Relaxed structures from a DFT study of an adatom of O on free-standing monolayer 1T-SnSe2

They can include metastable forms and reference structures, such as a clean host or a free molecule. Learned potentials proposed many of the starting structures, and made any amorphous part.

A slab (OSe72Sn36, charge +2), relaxed in r2SCAN+rVV10:
109
Lattice="22.8928 0 0 -11.4464 19.8258 0 0 0 19" pbc="T T F"
Se 15.304 10.836 7.682
Se 11.457 10.945 7.727
Se 13.395 14.241 7.666
Se 9.501 14.258 7.667
Se 7.583 17.633 7.747
Se 11.458 17.585 7.671
Se 11.466 4.38 7.841
Se 13.371 7.641 7.801
Se 9.541 7.665 7.81
Se 3.777 10.994 7.838
Se 7.608 10.962 7.762
Se 5.674 14.296 7.768
Se 3.784 17.616 7.826
Se 9.557 1.102 7.868
Se 13.368 1.088 7.852
Se 17.178 1.098 7.861
Se 20.986 1.171 7.895
Se 3.818 4.368 7.949
Se 7.622 4.378 7.884
Se 15.298 4.373 7.865
Se 19.113 4.391 7.937
Se 1.897 7.703 7.913
Se 5.709 7.672 7.851
Se 17.215 7.66 7.882
Se -3.83 11.044 7.933
Se -0.037 11.015 7.917
Se 1.851 14.307 7.865
Se -0.029 17.609 7.885
Se 5.699 1.088 7.975
Se 0.019 4.421 7.978
Se -1.911 7.708 7.955
Se -1.972 14.331 7.953
Se -5.8 14.447 8.025
Se -3.833 17.62 7.95
Se -7.584 17.682 7.958
Se 1.922 1.032 8.138
Sn 15.259 12.945 9.14
Sn 11.398 13.15 9.244
Sn 13.307 16.402 9.167
Sn 11.281 19.684 9.238
Sn 13.337 9.835 9.33
Sn 9.52 9.873 9.347
Sn 7.582 13.163 9.308
Sn 9.442 16.418 9.25
Sn 9.573 3.32 9.444
Sn 13.373 3.286 9.435
Sn 7.639 6.597 9.429
Sn 11.456 6.584 9.403
Sn 15.275 6.568 9.43
Sn 17.202 9.847 9.448
Sn 5.708 9.897 9.395
Sn 3.789 13.198 9.4
Sn 1.894 16.508 9.438
Sn 5.685 16.483 9.356
Sn 0.033 19.821 9.448
Sn 3.813 19.802 9.429
Sn 7.583 19.78 9.427
Sn 7.715 0.056 9.487
Sn 5.759 3.311 9.536
Sn 17.178 3.279 9.48
Sn -1.912 3.356 9.548
Sn -3.804 6.599 9.523
Sn 0.017 6.635 9.532
Sn 3.831 6.635 9.486
Sn -1.908 9.92 9.523
Sn 1.903 9.917 9.473
Sn -0.018 13.213 9.495
Sn -1.902 16.536 9.522
Sn 1.965 3.378 9.574
Sn -3.831 13.228 9.559
Sn -5.682 16.664 9.619
Sn 3.913 0.007 9.668
Se 13.384 12.179 10.835
Se 11.443 15.38 10.778
Se 11.458 8.838 10.947
Se 5.733 12.103 10.95
Se 9.547 12.109 10.879
Se 7.623 15.347 10.891
Se 9.54 18.532 10.884
Se 11.475 2.202 11.02
Se 15.275 2.172 11.027
Se 9.571 5.533 11.009
Se 13.364 5.504 11.002
Se 3.842 8.838 11.035
Se 7.643 8.819 10.969
Se 15.236 8.819 10.967
Se -5.847 12.137 10.988
Se 1.915 12.12 11.038
Se 3.821 15.396 10.98
Se 1.934 18.707 11.021
Se 5.733 18.658 10.99
O 0.323 0.726 11.052
Se 19.098 2.123 11.052
Se 7.705 2.249 11.072
Se -1.886 5.528 11.141
Se 5.745 5.529 11.06
Se 17.171 5.487 11.058
Se 1.949 5.587 11.125
Se -3.836 8.818 11.092
Se 0.007 8.835 11.093
Se -1.928 12.121 11.108
Se -3.868 15.432 11.146
Se -0.005 15.416 11.068
Se -1.85 18.746 11.066
Se 3.851 2.209 11.179
Se -5.529 18.841 11.176
Se 0.089 2.463 11.295
Se -7.904 16.15 11.319
Se -9.111 18.24 11.334

A slab (OSe72Sn36), relaxed in r2SCAN+rVV10:
109
Lattice="22.8928 0 0 -11.4464 19.8258 0 0 0 19" pbc="T T F"
Se 17.156 7.717 7.745
Se -3.801 11.003 7.742
Se -1.886 14.308 7.747
Se 0.019 17.618 7.748
Se 5.709 1.106 7.825
Se 9.534 1.112 7.76
Se 13.343 1.109 7.751
Se 17.15 1.108 7.777
Se 0.019 4.387 7.847
Se 7.6 4.402 7.814
Se 11.423 4.418 7.769
Se 15.242 4.417 7.754
Se 19.061 4.418 7.772
Se -1.896 7.701 7.766
Se 1.914 7.693 7.81
Se 5.711 7.702 7.817
Se 9.52 7.722 7.798
Se 13.332 7.725 7.767
Se 0.019 11.003 7.767
Se 3.827 11.01 7.797
Se 7.633 11.032 7.819
Se 11.433 11.045 7.815
Se 15.249 11.015 7.757
Se -5.703 14.298 7.751
Se 1.929 14.311 7.771
Se 5.741 14.324 7.817
Se 13.342 14.329 7.824
Se -7.584 17.596 7.823
Se -3.786 17.617 7.753
Se 3.83 17.618 7.775
Se 20.961 1.114 7.865
Se 3.783 4.368 7.878
Se 9.554 14.366 7.882
Se 7.655 17.616 7.853
Se 1.845 1.017 8.07
Se 11.486 17.72 8.071
Sn 15.232 0.004 9.341
Sn 13.335 3.314 9.334
Sn 17.138 3.323 9.346
Sn 15.244 6.621 9.331
Sn 19.059 6.634 9.333
Sn -5.719 9.912 9.321
Sn -1.901 9.907 9.332
Sn -7.599 13.189 9.344
Sn -3.793 13.2 9.32
Sn 0.013 13.21 9.335
Sn -5.671 16.493 9.337
Sn -1.881 16.512 9.323
Sn 1.917 16.52 9.34
Sn -3.773 19.813 9.346
Sn 0.004 19.823 9.327
Sn 19.003 0.015 9.403
Sn 5.713 3.303 9.435
Sn 9.529 3.309 9.358
Sn 20.935 3.363 9.398
Sn -0.008 6.607 9.381
Sn 3.809 6.603 9.408
Sn 7.623 6.61 9.385
Sn 11.434 6.617 9.355
Sn 1.912 9.909 9.366
Sn 5.722 9.914 9.386
Sn 9.534 9.92 9.386
Sn 13.346 9.92 9.356
Sn 3.822 13.216 9.371
Sn 7.632 13.226 9.414
Sn 11.442 13.227 9.437
Sn -9.473 16.451 9.434
Sn 5.72 16.53 9.39
Sn -7.535 19.803 9.437
Sn 1.884 3.298 9.516
Sn 9.532 16.544 9.519
Sn 22.712 0.106 9.609
Se 7.648 2.183 10.949
Se 11.44 2.201 10.913
Se 15.227 2.217 10.913
Se 9.539 5.507 10.943
Se 13.344 5.515 10.915
Se 17.143 5.533 10.909
Se -1.964 5.57 10.949
Se -3.826 8.826 10.906
Se -0.008 8.82 10.935
Se 11.448 8.812 10.943
Se 15.262 8.819 10.909
Se -5.698 12.088 10.907
Se -1.897 12.106 10.906
Se 1.905 12.116 10.934
Se 13.382 12.112 10.948
Se -3.773 15.395 10.904
Se 0.013 15.414 10.91
Se 3.805 15.422 10.943
Se -1.87 18.717 10.911
Se 1.891 18.727 10.914
Se 3.831 2.188 11.047
Se 19.005 2.247 10.954
Se 1.897 5.541 11.009
Se 5.728 5.515 10.986
Se 3.812 8.819 10.963
Se 7.629 8.812 10.962
Se 5.715 12.114 10.966
Se 9.535 12.107 10.989
Se -7.519 15.335 10.963
Se 7.598 15.412 11.016
Se 11.468 15.414 11.048
Se -5.589 18.672 10.963
Se 5.643 18.743 10.956
Se -0.132 2.363 11.072
Se 9.339 18.76 11.075
Se -9.034 18.433 11.24
O -10.537 19.313 11.258

A slab (OSe72Sn36), relaxed in r2SCAN+rVV10:
109
Lattice="22.8928 0 0 -11.4464 19.8258 0 0 0 19" pbc="T T F"
Se 9.537 14.133 7.157
Se 7.604 10.963 7.326
Se 11.472 10.962 7.321
Se 5.714 14.334 7.348
Se 13.363 14.333 7.337
Se 1.883 1.091 7.441
Se 5.71 1.104 7.408
Se 9.541 1.097 7.394
Se 13.37 1.102 7.414
Se 17.193 1.09 7.447
Se 20.984 1.215 7.418
Se 3.787 4.391 7.437
Se 7.621 4.391 7.396
Se 11.458 4.39 7.396
Se 15.291 4.389 7.438
Se -1.907 7.732 7.44
Se 1.905 7.723 7.428
Se 5.704 7.685 7.391
Se 9.539 7.678 7.36
Se 13.374 7.683 7.387
Se 17.174 7.721 7.424
Se -3.811 11.023 7.409
Se -0.001 11.024 7.414
Se 3.808 11.018 7.389
Se 15.271 11.015 7.379
Se -5.714 14.33 7.379
Se -1.905 14.326 7.399
Se 1.902 14.331 7.39
Se -7.626 17.642 7.378
Se -3.814 17.627 7.389
Se 0.003 17.627 7.395
Se 3.812 17.641 7.39
Se 7.655 17.673 7.381
Se 11.421 17.673 7.375
Se -0.008 4.452 7.453
Se 19.086 4.45 7.454
Sn 9.539 16.266 8.586
Sn 9.539 9.886 8.902
Sn 13.367 9.893 8.943
Sn -7.624 13.222 8.938
Sn 7.597 13.165 8.871
Sn 11.481 13.165 8.865
Sn -9.534 16.544 8.934
Sn 5.72 16.544 8.946
Sn 3.813 0.004 9.002
Sn 7.63 0.001 8.971
Sn 11.448 0.001 8.976
Sn 15.266 0.004 9.012
Sn -0.008 0.076 9.019
Sn 19.086 0.076 9.024
Sn -1.907 3.342 9.049
Sn 1.882 3.319 9.042
Sn 5.715 3.3 8.993
Sn 9.539 3.298 8.97
Sn 13.364 3.3 8.996
Sn 17.197 3.319 9.045
Sn -3.815 6.629 9.024
Sn 0.001 6.629 9.025
Sn 3.806 6.607 8.999
Sn 7.627 6.595 8.958
Sn 11.451 6.595 8.957
Sn 15.272 6.606 8.997
Sn -5.72 9.922 8.983
Sn -1.907 9.926 9.001
Sn 1.906 9.922 8.991
Sn 5.712 9.893 8.95
Sn -3.814 13.226 8.973
Sn 0 13.226 8.98
Sn 3.81 13.223 8.951
Sn -5.726 16.528 8.96
Sn -1.907 16.528 8.971
Sn 1.912 16.528 8.972
Se 9.541 12.126 10.433
Se 7.724 15.435 10.398
Se 11.358 15.435 10.391
Se 9.539 5.511 10.536
Se 7.644 8.82 10.511
Se 11.437 8.821 10.508
Se -5.737 12.132 10.542
Se 5.747 12.125 10.51
Se 13.334 12.126 10.5
Se -7.657 15.409 10.518
Se -3.824 15.427 10.544
Se 3.843 15.41 10.531
Se -5.714 18.718 10.55
Se -1.909 18.725 10.549
Se 3.829 2.199 10.582
Se 7.638 2.201 10.552
Se 11.44 2.202 10.555
Se 15.25 2.201 10.587
Se 0.018 2.277 10.642
Se 19.062 2.279 10.644
Se 1.926 5.544 10.603
Se 5.735 5.514 10.559
Se 13.344 5.516 10.559
Se 17.152 5.546 10.602
Se -1.907 5.554 10.613
Se -3.824 8.843 10.582
Se 0.008 8.842 10.585
Se 3.832 8.831 10.56
Se 15.247 8.833 10.553
Se -1.909 12.137 10.563
Se 1.921 12.132 10.552
Se 0.006 15.427 10.55
Se -9.508 18.683 10.559
Se 1.898 18.719 10.559
Se 5.695 18.685 10.568
Se 9.541 18.968 10.746
O 20.989 0.411 11.843

A slab (OSe72Sn36, charge +1, net moment 1 μB), relaxed in r2SCAN+rVV10:
109
Lattice="22.8928 0 0 -11.4464 19.8258 0 0 0 19" pbc="T T F"
Se 13.37 14.292 7.73
Se -7.599 17.624 7.729
Se 1.921 1.132 7.769
Se 5.741 1.126 7.759
Se 9.54 1.114 7.796
Se 13.34 1.11 7.839
Se 3.796 4.417 7.832
Se 7.621 4.422 7.807
Se 11.436 4.413 7.812
Se 15.249 4.415 7.84
Se 5.708 7.72 7.842
Se 9.521 7.712 7.807
Se 13.345 7.703 7.797
Se 17.179 7.691 7.825
Se -3.797 10.997 7.806
Se 0.013 11.008 7.848
Se 7.612 11.027 7.832
Se 11.435 10.989 7.76
Se 15.272 10.992 7.77
Se -5.699 14.305 7.752
Se -1.883 14.312 7.805
Se 9.52 14.29 7.767
Se -3.79 17.626 7.769
Se 0.022 17.625 7.824
Se 11.491 17.598 7.753
Se 17.137 1.121 7.909
Se -0.041 4.376 7.906
Se 19.091 4.381 7.902
Se -1.904 7.69 7.865
Se 1.895 7.703 7.869
Se 3.816 11.03 7.869
Se 1.927 14.326 7.863
Se 5.73 14.37 7.905
Se 3.845 17.625 7.9
Se 20.907 1.023 8.057
Se 7.662 17.732 8.056
Sn 3.865 0 9.305
Sn -7.606 13.201 9.322
Sn 11.471 13.176 9.306
Sn 9.602 16.429 9.321
Sn -9.483 16.491 9.294
Sn -5.696 16.509 9.322
Sn -11.336 19.816 9.324
Sn 7.637 0.001 9.353
Sn 11.419 0.005 9.4
Sn 1.909 3.314 9.428
Sn 5.722 3.314 9.38
Sn 9.525 3.314 9.387
Sn 13.327 3.322 9.415
Sn 3.81 6.614 9.43
Sn 7.619 6.616 9.404
Sn 11.432 6.617 9.388
Sn 15.245 6.632 9.401
Sn 19.072 6.611 9.442
Sn -5.716 9.909 9.375
Sn -1.905 9.912 9.417
Sn 1.904 9.916 9.445
Sn 5.716 9.916 9.43
Sn 9.53 9.91 9.379
Sn 13.357 9.909 9.354
Sn -3.803 13.211 9.361
Sn 0.003 13.217 9.417
Sn 7.623 13.212 9.427
Sn -1.9 16.519 9.374
Sn 1.903 16.526 9.44
Sn 15.188 0.016 9.463
Sn 17.12 3.361 9.463
Sn -0.007 6.611 9.463
Sn 3.811 13.224 9.462
Sn 5.712 16.539 9.548
Sn 18.895 0.108 9.621
Sn 20.966 3.307 9.55
Se 3.82 2.162 10.944
Se 7.614 2.195 10.948
Se 11.445 8.832 10.949
Se -5.726 12.122 10.933
Se 9.576 12.133 10.943
Se 13.36 12.128 10.911
Se -7.611 15.409 10.891
Se -3.821 15.421 10.932
Se 11.52 15.384 10.919
Se -9.467 18.679 10.919
Se -5.73 18.714 10.911
Se 0.028 2.13 11.025
Se 11.412 2.213 10.976
Se 15.204 2.237 11.022
Se 1.911 5.492 11.024
Se 5.719 5.498 10.985
Se 9.526 5.515 10.969
Se 13.329 5.533 10.977
Se 17.126 5.567 11.016
Se -3.828 8.827 10.991
Se -0.007 8.82 11.021
Se 3.817 8.812 11.016
Se 7.638 8.822 10.985
Se 15.246 8.845 10.957
Se -1.92 12.124 10.978
Se 1.898 12.119 11.02
Se 5.738 12.122 11.023
Se -0.018 15.425 10.99
Se 7.71 15.434 11.022
Se -1.943 18.723 10.956
Se 1.836 18.733 11.015
Se 18.978 2.331 11.118
Se -1.911 5.531 11.063
Se 3.794 15.413 11.061
Se 5.564 18.748 11.117
Se 10.073 18.418 11.251
O 8.576 19.285 11.271

A slab (OSe72Sn36, charge +2), relaxed in HSE06:
109
Lattice="22.9362 0 0 -11.4681 19.8634 0 0 0 19" pbc="T T F"
Se 15.331 10.854 7.665
Se 11.479 10.98 7.736
Se 9.521 14.301 7.68
Se 13.419 14.28 7.663
Se 11.493 17.641 7.69
Se 9.561 7.695 7.825
Se 13.394 7.661 7.804
Se 7.625 10.998 7.781
Se 5.687 14.333 7.783
Se 3.794 17.659 7.837
Se 7.599 17.675 7.756
Se 9.578 1.118 7.879
Se 13.394 1.101 7.862
Se 17.212 1.109 7.869
Se 21.024 1.19 7.904
Se 7.64 4.403 7.9
Se 11.487 4.399 7.854
Se 15.327 4.389 7.87
Se 19.15 4.41 7.939
Se 1.907 7.734 7.923
Se 5.724 7.703 7.869
Se 17.246 7.683 7.877
Se 3.789 11.029 7.855
Se -3.833 11.076 7.93
Se -0.032 11.05 7.926
Se 1.857 14.346 7.879
Se -0.025 17.654 7.895
Se 5.711 1.105 7.99
Se 0.023 4.444 7.986
Se 3.83 4.393 7.963
Se -1.911 7.736 7.953
Se -1.976 14.371 7.962
Se -5.821 14.49 8.036
Se -7.595 17.735 7.968
Se -3.835 17.668 7.955
Se 1.928 1.046 8.162
Sn 15.292 12.961 9.106
Sn 11.425 13.191 9.238
Sn 13.346 16.438 9.154
Sn 9.461 16.461 9.248
Sn 11.294 19.744 9.24
Sn 9.541 9.906 9.348
Sn 13.364 9.86 9.315
Sn 7.598 13.2 9.31
Sn 11.504 0.006 9.445
Sn 9.594 3.339 9.445
Sn 13.4 3.304 9.432
Sn 7.657 6.624 9.433
Sn 11.479 6.607 9.401
Sn 15.306 6.59 9.417
Sn -5.694 9.872 9.427
Sn 5.721 9.929 9.401
Sn 3.798 13.236 9.403
Sn 5.698 16.526 9.352
Sn 1.9 16.551 9.435
Sn 7.596 19.827 9.422
Sn 3.821 19.85 9.425
Sn 7.733 0.071 9.483
Sn 5.776 3.333 9.537
Sn 17.213 3.296 9.472
Sn -1.915 3.386 9.542
Sn -3.809 6.625 9.505
Sn 0.02 6.662 9.52
Sn 3.841 6.661 9.486
Sn 1.909 9.949 9.471
Sn -1.909 9.951 9.508
Sn -3.839 13.263 9.547
Sn -0.017 13.251 9.491
Sn -1.902 16.58 9.514
Sn 1.974 3.397 9.572
Sn -5.686 16.722 9.612
Sn 3.928 0.023 9.677
Se 13.425 12.214 10.801
Se 11.479 15.427 10.756
Se 15.269 8.849 10.933
Se 11.488 8.867 10.927
Se 5.746 12.138 10.94
Se 9.575 12.147 10.863
Se -5.854 12.155 10.95
Se 7.639 15.387 10.876
Se 9.55 18.572 10.864
O 0.265 0.768 11.042
Se 19.137 2.143 11.029
Se 11.501 2.217 11.004
Se 15.308 2.188 11.006
Se 13.395 5.527 10.981
Se 17.206 5.511 11.03
Se 5.76 5.555 11.047
Se 9.594 5.557 10.996
Se 3.85 8.867 11.023
Se 7.663 8.851 10.959
Se 1.919 12.155 11.023
Se 3.83 15.438 10.965
Se -0.005 15.457 11.049
Se 5.742 18.705 10.971
Se -1.85 18.792 11.047
Se 1.94 18.754 11.004
Se 7.726 2.266 11.058
Se -1.894 5.562 11.114
Se 1.951 5.611 11.106
Se -3.841 8.845 11.061
Se 0.006 8.864 11.069
Se -1.933 12.155 11.082
Se -3.879 15.473 11.12
Se 3.868 2.235 11.165
Se -5.528 18.891 11.163
Se 0.08 2.499 11.275
Se -7.92 16.227 11.3
Se -9.098 18.306 11.337

A slab (OSe72Sn36, charge +1, net moment 1 μB), relaxed in HSE06:
109
Lattice="22.9362 0 0 -11.4681 19.8634 0 0 0 19" pbc="T T F"
Se 1.949 1.141 7.727
Se 5.767 1.123 7.749
Se 11.469 10.997 7.747
Se 9.543 14.291 7.721
Se 13.397 14.318 7.721
Se 11.505 17.636 7.714
Se -7.611 17.656 7.721
Se 9.569 1.108 7.803
Se 3.809 4.424 7.817
Se 7.646 4.424 7.798
Se 11.468 4.414 7.818
Se 5.723 7.73 7.828
Se 9.549 7.719 7.798
Se 13.382 7.712 7.802
Se 17.216 7.706 7.841
Se -3.803 11.018 7.824
Se 7.629 11.041 7.815
Se 15.308 11.011 7.779
Se -5.707 14.33 7.764
Se -1.886 14.338 7.825
Se -3.792 17.654 7.78
Se 0.024 17.654 7.842
Se 13.376 1.106 7.859
Se 17.185 1.114 7.939
Se -0.039 4.383 7.897
Se 15.287 4.416 7.858
Se 19.125 4.387 7.916
Se -1.909 7.706 7.873
Se 1.899 7.717 7.862
Se 0.01 11.03 7.857
Se 3.823 11.049 7.862
Se 1.929 14.354 7.874
Se 5.741 14.394 7.895
Se 3.852 17.66 7.916
Se 20.934 1.011 8.062
Se 7.682 17.782 8.06
Sn 0.134 0.004 9.241
Sn 9.62 16.43 9.232
Sn 3.884 0.005 9.27
Sn 7.658 -0.002 9.342
Sn 9.552 9.921 9.349
Sn 13.387 9.922 9.341
Sn -7.619 13.224 9.313
Sn 11.495 13.186 9.267
Sn -9.503 16.523 9.257
Sn -5.704 16.539 9.314
Sn 11.445 0.002 9.4
Sn 1.919 3.328 9.395
Sn 5.742 3.32 9.35
Sn 9.55 3.316 9.373
Sn 13.356 3.325 9.415
Sn -3.825 6.624 9.441
Sn -0.002 6.623 9.444
Sn 3.823 6.626 9.403
Sn 7.642 6.624 9.375
Sn 11.46 6.625 9.372
Sn 15.278 6.641 9.399
Sn -5.724 9.925 9.378
Sn -1.906 9.93 9.418
Sn 1.91 9.932 9.427
Sn 5.731 9.929 9.402
Sn -3.808 13.234 9.368
Sn 0.005 13.239 9.419
Sn 3.82 13.243 9.444
Sn 7.634 13.226 9.393
Sn -1.901 16.548 9.38
Sn 1.908 16.554 9.442
Sn 15.223 0.012 9.472
Sn 21.014 3.316 9.533
Sn 17.158 3.364 9.473
Sn 5.725 16.56 9.53
Sn 18.936 0.104 9.655
Se 3.826 2.164 10.892
Se 7.627 2.199 10.915
Se 5.735 5.505 10.941
Se 9.546 5.524 10.935
Se 7.657 8.834 10.941
Se 11.466 8.849 10.914
Se 15.274 8.861 10.94
Se -5.741 12.147 10.918
Se 9.596 12.158 10.89
Se 13.377 12.16 10.877
Se -7.64 15.446 10.858
Se 11.514 15.443 10.853
Se -3.833 15.45 10.919
Se -9.523 18.722 10.857
Se -5.751 18.751 10.878
Se -1.946 18.758 10.941
Se 0.037 2.115 10.966
Se 11.435 2.215 10.958
Se 15.238 2.238 11.014
Se -1.902 5.537 11.037
Se 1.921 5.5 10.983
Se 13.356 5.544 10.958
Se 17.166 5.576 11.004
Se -3.829 8.841 10.978
Se 0.003 8.832 10.994
Se 3.83 8.824 10.977
Se -1.919 12.143 10.967
Se 1.91 12.135 10.995
Se 5.755 12.14 10.982
Se -0.013 15.449 10.979
Se 3.812 15.432 11.036
Se 7.745 15.464 10.962
Se 1.844 18.763 11.005
Se 19.032 2.336 11.109
Se 5.582 18.766 11.108
Se 10.114 18.448 11.268
O 8.629 19.294 11.286

A slab (OSe72Sn36), relaxed in HSE06:
109
Lattice="22.9362 0 0 -11.4681 19.8634 0 0 0 19" pbc="T T F"
Se -3.808 11.02 7.742
Se -1.888 14.333 7.739
Se 0.021 17.651 7.742
Se 5.715 1.108 7.844
Se 9.55 1.115 7.765
Se 13.371 1.112 7.753
Se 17.191 1.108 7.791
Se 7.613 4.411 7.831
Se 11.446 4.426 7.778
Se 15.276 4.423 7.765
Se 19.104 4.422 7.791
Se -1.896 7.711 7.777
Se 1.921 7.703 7.827
Se 5.723 7.714 7.836
Se 9.539 7.735 7.813
Se 13.359 7.738 7.778
Se 17.191 7.729 7.753
Se 0.023 11.018 7.768
Se 3.839 11.026 7.807
Se 15.278 11.036 7.765
Se 7.65 11.051 7.835
Se 11.456 11.065 7.83
Se -5.716 14.326 7.754
Se 1.938 14.335 7.768
Se 5.758 14.349 7.827
Se 13.367 14.36 7.844
Se -7.602 17.632 7.844
Se -3.797 17.652 7.755
Se 3.842 17.65 7.776
Se 21.007 1.114 7.896
Se 0.021 4.393 7.873
Se 3.79 4.376 7.903
Se 9.574 14.393 7.902
Se 7.674 17.65 7.872
Se 1.847 1.018 8.104
Se 11.51 17.755 8.103
Sn 15.262 0.003 9.33
Sn 13.362 3.319 9.327
Sn 17.172 3.328 9.347
Sn -3.839 6.646 9.331
Sn 15.275 6.633 9.327
Sn -5.728 9.93 9.311
Sn -1.904 9.925 9.319
Sn -7.611 13.213 9.339
Sn -3.799 13.224 9.3
Sn 0.014 13.234 9.314
Sn -5.682 16.523 9.332
Sn -1.884 16.542 9.3
Sn 1.921 16.55 9.319
Sn -3.78 19.849 9.339
Sn 0.005 19.86 9.31
Sn 19.04 0.013 9.412
Sn 5.727 3.31 9.442
Sn 9.549 3.314 9.354
Sn 20.977 3.369 9.412
Sn -0.007 6.621 9.385
Sn 3.818 6.615 9.416
Sn 7.64 6.622 9.389
Sn 11.458 6.628 9.353
Sn 1.917 9.927 9.361
Sn 5.735 9.931 9.387
Sn 9.554 9.937 9.389
Sn 13.373 9.937 9.354
Sn 3.83 13.24 9.36
Sn 7.648 13.25 9.416
Sn 11.465 13.249 9.441
Sn -9.489 16.481 9.448
Sn 5.731 16.559 9.384
Sn -7.549 19.841 9.449
Sn 1.89 3.306 9.531
Sn 9.55 16.574 9.529
Sn 22.755 0.105 9.634
Se 7.669 2.184 10.933
Se 11.464 2.201 10.888
Se 15.255 2.217 10.892
Se 19.037 2.251 10.947
Se 9.562 5.515 10.928
Se 13.372 5.522 10.896
Se 17.176 5.544 10.892
Se -1.968 5.586 10.94
Se -3.831 8.845 10.884
Se -0.009 8.841 10.916
Se 3.819 8.839 10.95
Se 11.473 8.826 10.928
Se 15.295 8.835 10.889
Se -5.702 12.11 10.881
Se -1.899 12.132 10.874
Se 1.907 12.142 10.907
Se 5.723 12.137 10.95
Se 13.412 12.131 10.933
Se -7.528 15.358 10.948
Se -3.774 15.422 10.873
Se 0.012 15.443 10.874
Se 3.807 15.451 10.916
Se -5.595 18.705 10.948
Se -1.869 18.747 10.881
Se 1.893 18.759 10.883
Se 5.648 18.775 10.939
Se 3.847 2.196 11.043
Se 5.743 5.527 10.979
Se 1.901 5.556 11.004
Se 7.645 8.829 10.951
Se 9.554 12.127 10.978
Se 7.607 15.44 11.003
Se 11.49 15.434 11.042
Se -0.132 2.37 11.076
Se 9.351 18.793 11.075
Se -9.054 18.47 11.239
O -10.551 19.34 11.261

A slab (OSe72Sn36, charge -1, net moment 1 μB), relaxed in r2SCAN+rVV10:
109
Lattice="22.8928 0 0 -11.4464 19.8258 0 0 0 19" pbc="T T F"
Se 9.535 14.138 7.143
Se 20.986 1.204 7.349
Se 9.536 7.668 7.332
Se 13.364 7.686 7.339
Se 17.168 7.714 7.35
Se -3.803 11.037 7.344
Se 7.597 10.973 7.303
Se 11.474 10.972 7.289
Se 15.257 11.026 7.327
Se -5.717 14.337 7.34
Se 5.716 14.319 7.323
Se 13.36 14.321 7.304
Se 7.666 17.672 7.345
Se 11.41 17.674 7.339
Se 1.89 1.096 7.397
Se 5.713 1.095 7.383
Se 9.539 1.099 7.375
Se 13.366 1.091 7.382
Se 17.187 1.092 7.395
Se 3.79 4.4 7.393
Se 7.631 4.398 7.371
Se 11.444 4.396 7.363
Se 15.289 4.395 7.379
Se 19.074 4.45 7.376
Se 0.009 4.452 7.384
Se -1.903 7.735 7.361
Se 1.915 7.717 7.371
Se 5.71 7.689 7.36
Se -0.002 11.037 7.358
Se 3.822 11.027 7.353
Se -1.903 14.325 7.359
Se 1.906 14.334 7.36
Se -3.822 17.638 7.365
Se 0.012 17.635 7.372
Se 3.807 17.646 7.362
Se -7.621 17.65 7.351
Sn 9.54 16.27 8.581
Sn 11.482 13.165 8.842
Sn 9.539 3.301 8.949
Sn -3.815 6.632 8.94
Sn 7.628 6.598 8.934
Sn 11.451 6.598 8.923
Sn 15.271 6.608 8.933
Sn -5.721 9.925 8.915
Sn -1.907 9.928 8.93
Sn 1.908 9.925 8.94
Sn 5.712 9.894 8.924
Sn 9.539 9.888 8.881
Sn 13.367 9.894 8.9
Sn -7.626 13.225 8.898
Sn -3.815 13.228 8.925
Sn 0.001 13.228 8.938
Sn 3.812 13.225 8.925
Sn 7.597 13.165 8.856
Sn -9.539 16.546 8.907
Sn -5.729 16.53 8.933
Sn -1.907 16.53 8.946
Sn 1.914 16.53 8.948
Sn 5.726 16.546 8.922
Sn 3.811 0.005 8.973
Sn 7.629 0.003 8.953
Sn 11.448 0.002 8.955
Sn 15.268 0.005 8.976
Sn -0.008 0.081 8.966
Sn 19.086 0.082 8.967
Sn -1.907 3.343 8.972
Sn 1.884 3.322 8.989
Sn 5.715 3.302 8.965
Sn 13.363 3.302 8.956
Sn 17.195 3.322 8.98
Sn 0.002 6.631 8.951
Sn 3.808 6.608 8.956
Se 9.543 12.136 10.415
Se 7.727 15.421 10.384
Se 11.358 15.419 10.375
Se 3.812 2.201 10.547
Se 7.643 2.198 10.533
Se 11.437 2.201 10.53
Se 15.267 2.205 10.541
Se 1.916 5.544 10.546
Se 5.728 5.526 10.529
Se 9.543 5.514 10.511
Se 13.353 5.529 10.514
Se 17.16 5.548 10.53
Se -1.91 5.565 10.533
Se -3.815 8.836 10.507
Se -0.006 8.835 10.52
Se 3.83 8.822 10.522
Se 7.633 8.812 10.491
Se 11.454 8.812 10.478
Se 15.25 8.823 10.496
Se -5.733 12.137 10.491
Se -1.911 12.13 10.509
Se 1.915 12.138 10.514
Se 5.741 12.121 10.488
Se 13.343 12.119 10.466
Se -7.647 15.404 10.488
Se -3.832 15.417 10.512
Se 0.013 15.418 10.522
Se 3.833 15.408 10.508
Se -9.519 18.707 10.526
Se -5.718 18.721 10.526
Se -1.909 18.735 10.529
Se 1.903 18.725 10.533
Se 5.705 18.712 10.533
Se 0.012 2.277 10.582
Se 19.064 2.28 10.579
Se 9.539 18.935 10.656
O 20.986 0.277 11.857
